Relaxed structures from a DFT study of a free-standing (010) film of 6 cation layers cut from monoclinic (P21/c) HfO2; at -3% biaxial strain, bare

They can include metastable forms, forms that only their symmetry keeps from distorting, and reference structures, such as a clean host or a free molecule. Many lattices were held, and may come from another functional. Learned potentials proposed many of the starting structures, and made any amorphous part.

A bulk crystal (HfO2), relaxed in r2SCAN+rVV10 with the lattice of the film's plane held:
{"group": "P2_1/c", "cell": {"a": 4.934, "b": 5.292, "c": 5.091, "beta": 99.3}, "sites": [["Hf", "4e", 0.2789, 0.542, 0.7099], ["O", "4e", 0.087, 0.6338, 0.313], ["O", "4e", 0.4408, 0.2381, 0.4862]]}

A film (12 Hf and 24 O atoms), relaxed in r2SCAN+rVV10:
36
Lattice="4.9342 0 0 0.8231 5.0245 0 0 0 29.1" pbc="T T F"
O 2.471 0.093 6.981
O 5.348 2.583 6.994
Hf 1.449 1.337 8.084
Hf 4.318 3.845 8.081
O 4.933 0.104 8.885
O 2.879 2.577 8.949
O 2.488 0.039 9.625
O 5.33 2.698 9.719
Hf 3.879 1.277 10.485
Hf 1.852 3.887 10.583
O 0.587 0.678 11.426
O 3.118 2.685 11.717
O 2.999 0.2 12.14
O 0.886 3.358 12.337
Hf 1.652 1.535 13.008
Hf 4.177 3.71 13.46
O 4.82 1.702 13.994
O 2.599 2.716 14.509
O 2.188 0.203 14.591
O 5.232 4.215 15.106
Hf 3.766 1.198 15.64
Hf 2.063 4.048 16.092
O 0.475 0.846 16.763
O 3.411 2.712 16.96
O 2.707 0.173 17.383
O 0.999 3.191 17.674
Hf 1.441 1.376 18.516
Hf 4.291 3.79 18.615
O 4.92 0.187 19.381
O 2.901 2.552 19.475
O 2.468 0.066 20.151
O 5.345 2.618 20.215
Hf 3.907 1.334 21.019
Hf 1.862 3.85 21.016
O 4.939 0.072 22.106
O 2.884 2.608 22.119
